Crystal record: Mg3Sb2As2P2 (P-42m)

This crystal was built from Mg3Sb2P4 (P-43m; itself a randomly generated crystal) by making a 2 + 2 superlattice of P and As (001) planes (on the ordered crystal's own axes).

We optimised the atoms and lattice with plane-wave r2SCAN in VASP, keeping the symmetry. For comparison we relaxed it with PBEsol (Quantum ESPRESSO), the machine-learned potential PET-OMAD-S and rVV10 (VASP).

Computing times, on virtual CPUs of a shared Intel Xeon server
Method | k-points | One run
r2SCAN (VASP) | 5×5×3 | not given
r2SCAN (GPAW) | 5×5×3 | 18 min on 8 CPUs
PBEsol (Quantum ESPRESSO) | 5×5×3 | not given
rVV10 (VASP) | 5×5×3 | not given
r2SCAN+SOC (VASP) | 5×5×3 | not given
PET-OMAD-S | n/a | under 1 s on 1 CPU
One run is the wall time to compute the 18-atom cell from scratch, at fixed geometry with those k-points, plus any analysis of its bands, orbitals and charges, which differs between methods.

The formation energy's elemental references include orthorhombic P. The density of states is a broadened average over interpolated bands, and can be 20% or more from the value at the Fermi level itself. The k-mesh alone can make changes of about 3% in the density of states, so its trend here is hardly resolved.

Formation energy (eV/atom): r2SCAN gives −0.179, PBEsol gives −0.090, PET-OMAD-S gives −0.094, rVV10 gives −0.109
Volume per atom (Å³): r2SCAN gives 26.74, PBEsol gives 26.51, PET-OMAD-S gives 26.30, rVV10 gives 27.83
Bulk modulus (GPa): PET-OMAD-S gives 49
Density of states within 0.4 eV of E_F (states/eV per atom): r2SCAN gives 0.24, PBEsol gives 0.27, rVV10 gives 0.27

It has no band gap in r2SCAN.

At 0 K, PET-OMAD-S finds no imaginary vibration in a supercell of 72 atoms.

Tetragonal, P-42m (No. 111), with a = 6.208 Å, c = 12.487 Å
Mg 4m (0, 1/2, 0.2609), 1a (0, 0, 0), 1c (0, 0, 1/2)
As 4n (0.250, 0.750, 0.1300)
P 4n (0.247, 0.247, 0.3781)
Sb 2g (0, 0, 0.2558), 1d (1/2, 1/2, 0), 1b (1/2, 1/2, 1/2)